Relaxed structures: C2/c Ba2ZnO3(001) on F-43m ZnS(110)

3 cells of Ba2ZnO3(001) on 5 of ZnS(110), with [110] along [1-1-2]; the film is strained by +4.2% and −0.7% in the plane and −1.1% along its normal. The learned potential PET-MAD placed the film on the substrate, for up to three pairs of terminations. DFT then relaxed up to 6 Å on each side of the interface, with the rest of the substrate held and the rest of the film rigid, and the same atoms of each slab alone.

The interface (36 Ba, 54 O, 50 S and 68 Zn atoms), relaxed in r2SCAN+rVV10:
208
Lattice="3.7975 5.3705 0 -11.3925 10.7409 0 0 0 50.4" pbc="T T F"
S -3.799 4.121 6.92
S -0.002 4.121 6.92
S -7.597 9.491 6.92
S -3.799 9.491 6.92
S -7.597 14.861 6.92
Zn -1.902 3.067 7.485
Zn 1.896 3.067 7.485
Zn -5.699 8.438 7.485
Zn -1.902 8.438 7.485
Zn -5.699 13.809 7.485
Zn -3.796 5.366 8.86
Zn 0.002 5.366 8.86
Zn -7.593 10.737 8.86
Zn -3.796 10.737 8.86
Zn -7.593 16.107 8.86
S -5.695 6.714 8.962
S -1.898 6.714 8.962
S 1.9 6.714 8.962
S -9.493 12.084 8.962
S -5.695 12.084 8.962
S -3.796 4.047 10.819
S 0.001 4.047 10.819
S -7.594 9.418 10.819
S -3.796 9.418 10.819
S -7.594 14.788 10.819
Zn -1.898 2.696 10.868
Zn 1.9 2.696 10.868
Zn -5.695 8.066 10.868
Zn -1.898 8.066 10.868
Zn -5.695 13.437 10.868
Zn 0 0 12.739
Zn -3.797 5.37 12.739
Zn 0 5.37 12.739
S -5.696 6.713 12.739
S -1.899 6.713 12.739
S 1.899 6.713 12.739
Zn -7.595 10.741 12.739
Zn -3.797 10.741 12.739
S -9.494 12.084 12.739
S -5.696 12.084 12.739
Zn -1.899 2.685 14.637
Zn 1.899 2.685 14.637
S -3.797 4.028 14.637
S 0 4.028 14.637
Zn -5.696 8.056 14.637
Zn -1.899 8.056 14.637
S -7.595 9.398 14.637
S -3.797 9.398 14.637
Zn -5.696 13.426 14.637
S -7.595 14.769 14.637
Zn 0 0 16.536
Zn -3.797 5.37 16.536
Zn 0 5.37 16.536
S -5.696 6.713 16.536
S -1.899 6.713 16.536
S 1.899 6.713 16.536
Zn -7.595 10.741 16.536
Zn -3.797 10.741 16.536
S -9.494 12.084 16.536
S -5.696 12.084 16.536
Zn -1.899 2.685 18.435
Zn 1.899 2.685 18.435
S -3.797 4.028 18.435
S 0 4.028 18.435
Zn -5.696 8.056 18.435
Zn -1.899 8.056 18.435
S -7.595 9.398 18.435
S -3.797 9.398 18.435
Zn -5.696 13.426 18.435
S -7.595 14.769 18.435
Zn 0.006 0.032 20.327
Zn -3.788 5.396 20.348
Zn -0.035 5.383 20.284
S 1.876 6.696 20.3
Zn -7.572 10.722 20.31
S -9.464 12.092 20.35
S -5.689 12.057 20.262
S -5.712 6.7 20.382
S -1.896 6.763 20.35
Zn -3.801 10.692 20.398
Zn -5.732 13.509 22.05
S -0.036 3.928 22.144
Zn -1.978 2.641 22.208
Zn -1.892 8.193 22.226
S -7.542 9.301 22.181
S -3.751 4.102 22.281
S -3.866 9.384 22.347
Zn -9.435 13.458 22.257
S -7.588 14.857 22.251
Zn -5.637 7.846 22.445
Zn -0.114 5.692 23.495
Zn -7.67 11.07 23.545
S -5.769 12.181 23.874
S 1.827 6.618 24.056
S -1.827 6.926 24.119
Zn 0.025 0.035 24.214
S -9.468 12.225 24.211
Zn -3.545 5.269 24.32
Zn -4.005 10.777 24.259
S -5.661 6.504 24.364
O -2.665 4.773 25.948
O -4.59 10.305 26.051
O -7.398 15.73 26.062
Ba -1.048 2.78 26.5
Ba -3.615 8.023 26.487
Ba -6.101 13.551 26.535
O -7.621 8.905 27.346
O 1.206 3.443 27.427
Ba -0.568 6.285 27.404
Zn -6.03 10.027 27.433
Zn 2.724 4.641 27.489
O -1.374 8.673 27.495
Ba -9.363 11.703 27.458
Ba -3.015 11.726 27.477
Zn -3.667 4.53 27.561
O 2.072 6.32 28.345
O -6.665 11.699 28.37
O -4.25 6.208 28.48
O -2.029 3.993 28.699
O -4.617 9.313 28.714
O -7.14 14.754 28.738
Zn -4.959 7.638 29.697
Zn 1.374 7.651 29.657
Zn -7.463 13.033 29.67
Ba 0.567 3.829 29.892
Ba -8.273 9.192 29.882
Ba -1.991 9.162 29.905
O -0.423 6.899 30.052
O -6.791 6.961 30.094
O -9.268 12.29 30.059
Ba -0.098 0.172 30.789
Ba -2.637 5.519 30.775
Ba -5.163 10.901 30.772
O -1.321 2.575 31.317
O -3.852 7.946 31.317
O -6.384 13.316 31.317
O -4.697 4.492 32.139
O 1.632 4.492 32.139
O -7.229 9.862 32.139
Ba -5.974 7.013 32.665
Ba 0.355 7.013 32.665
Ba -8.505 12.384 32.665
O -1.791 5.532 33.38
O -10.652 10.902 33.38
O -4.323 10.902 33.38
Ba -0.315 3.336 33.621
Ba -9.176 8.706 33.621
Ba -2.847 8.706 33.621
Zn -3.634 4.893 33.759
Zn 2.696 4.893 33.759
Zn -6.165 10.263 33.759
O -4.338 6.404 34.836
O 1.991 6.404 34.836
O -6.572 8.599 34.814
O -0.243 8.599 34.814
O -6.87 11.775 34.836
O -9.104 13.969 34.814
Zn -2.523 2.534 35.906
Zn -5.055 7.904 35.906
Zn -7.586 13.275 35.906
Ba -1.717 6.298 36.029
Ba -10.578 11.668 36.029
Ba -4.248 11.668 36.029
O -0.983 3.734 36.275
O -3.514 9.105 36.275
O -6.046 14.475 36.275
Ba -4.859 4.679 36.99
Ba 1.47 4.679 36.99
Ba -7.39 10.05 36.99
O -5.995 7.225 37.511
O 0.334 7.225 37.511
O -8.527 12.595 37.511
O -0.351 0.543 38.337
O -2.882 5.914 38.337
O -5.414 11.284 38.337
Ba -1.487 3.091 38.887
Ba -4.018 8.461 38.887
Ba -6.55 13.831 38.887
O 0.936 4.084 39.58
O -7.925 9.455 39.58
O -1.596 9.455 39.58
Ba -7.134 6.828 39.787
Ba -0.805 6.828 39.787
Ba -9.666 12.198 39.787
Zn -3.797 5.243 39.964
Zn 2.532 5.243 39.964
Zn -6.329 10.614 39.964
O -2.305 4.536 41.063
O -4.496 6.717 41.056
O 1.833 6.717 41.056
O -4.837 9.906 41.063
O -7.028 12.087 41.056
O -7.369 15.277 41.063
Zn -2.733 2.846 42.183
Ba 0.282 4.418 42.16
Zn -5.265 8.217 42.183
Ba -8.579 9.788 42.16
Ba -2.25 9.788 42.16
Zn -7.797 13.588 42.183
O -7.139 7.63 42.347
O -0.809 7.63 42.347
O -9.67 13.001 42.347
Ba -0.24 0.943 43.172
Ba -2.771 6.314 43.172
Ba -5.303 11.684 43.172
O -1.35 3.1 43.483
O -3.882 8.471 43.483
O -6.414 13.841 43.483

The strained slab of C2/c Ba2ZnO3(001) alone (36 Ba, 54 O and 18 Zn atoms), relaxed in r2SCAN+rVV10:
108
Lattice="3.7975 5.3705 0 -11.3925 10.7409 0 0 0 30.72" pbc="T T F"
O 0.024 0.244 6.706
O -2.504 5.612 6.707
O -5.035 10.978 6.705
Ba -0.971 2.52 7.025
Ba -3.505 7.888 7.026
Ba -6.036 13.254 7.027
O 1.257 3.364 7.834
O -7.605 8.736 7.834
O -1.276 8.737 7.833
Zn -3.547 4.613 7.971
Zn 2.782 4.613 7.97
Zn -6.079 9.982 7.971
Ba -0.5 6.165 8.065
Ba -9.364 11.529 8.066
Ba -3.032 11.531 8.066
O -1.99 3.878 9.15
O -4.223 6.153 9.11
O 2.105 6.151 9.112
O -6.753 11.526 9.108
O -7.052 14.621 9.15
O -4.522 9.249 9.151
Zn -4.942 7.615 10.216
Zn 1.388 7.615 10.216
Zn -7.473 12.987 10.215
Ba 0.61 3.747 10.402
Ba -8.252 9.116 10.403
Ba -1.923 9.117 10.404
O -6.794 6.939 10.609
O -0.466 6.94 10.608
O -9.325 12.31 10.608
Ba -0.103 0.098 11.3
Ba -2.634 5.468 11.299
Ba -5.166 10.839 11.3
O -1.332 2.565 11.851
O -3.864 7.935 11.851
O -6.395 13.306 11.851
O -4.708 4.482 12.673
O 1.621 4.482 12.673
O -7.24 9.852 12.673
Ba -5.985 7.003 13.198
Ba 0.344 7.003 13.198
Ba -8.517 12.373 13.198
O -1.802 5.522 13.914
O -10.663 10.892 13.914
O -4.334 10.892 13.914
Ba -0.327 3.325 14.155
Ba -9.188 8.696 14.155
Ba -2.858 8.696 14.155
Zn -3.645 4.883 14.293
Zn 2.684 4.883 14.293
Zn -6.177 10.253 14.293
O 2.277 3.218 15.348
O -6.583 8.589 15.348
O -0.254 8.589 15.348
O -4.349 6.394 15.37
O 1.98 6.394 15.37
O -6.881 11.765 15.37
Zn -2.534 2.524 16.44
Zn -5.066 7.894 16.44
Zn -7.598 13.265 16.44
Ba -1.728 6.288 16.562
Ba -10.589 11.658 16.562
Ba -4.26 11.658 16.562
O -0.994 3.724 16.809
O -3.525 9.095 16.809
O -6.057 14.465 16.809
Ba -4.87 4.669 17.524
Ba 1.459 4.669 17.524
Ba -7.402 10.04 17.524
O -6.006 7.215 18.045
O 0.323 7.215 18.045
O -8.538 12.585 18.045
O -0.362 0.533 18.871
O -2.894 5.904 18.871
O -5.425 11.274 18.871
Ba -1.498 3.08 19.421
Ba -4.029 8.451 19.421
Ba -6.561 13.821 19.421
O 0.925 4.074 20.114
O -7.936 9.445 20.114
O -1.607 9.445 20.114
Ba -7.146 6.818 20.321
Ba -0.816 6.818 20.321
Ba -9.677 12.188 20.321
Zn -3.808 5.233 20.498
Zn 2.521 5.233 20.498
Zn -6.34 10.604 20.498
O -2.316 4.526 21.597
O -4.508 6.707 21.59
O 1.822 6.707 21.59
O -4.848 9.896 21.597
O -7.039 12.077 21.59
O -7.38 15.266 21.597
Zn -2.745 2.836 22.716
Ba 0.27 4.408 22.694
Zn -5.276 8.207 22.716
Ba -8.591 9.778 22.694
Ba -2.261 9.778 22.694
Zn -7.808 13.577 22.716
O -7.15 7.62 22.881
O -0.821 7.62 22.881
O -9.682 12.99 22.881
Ba -0.251 0.933 23.706
Ba -2.783 6.303 23.706
Ba -5.314 11.674 23.706
O -1.362 3.09 24.016
O -3.893 8.461 24.016
O -6.425 13.831 24.016
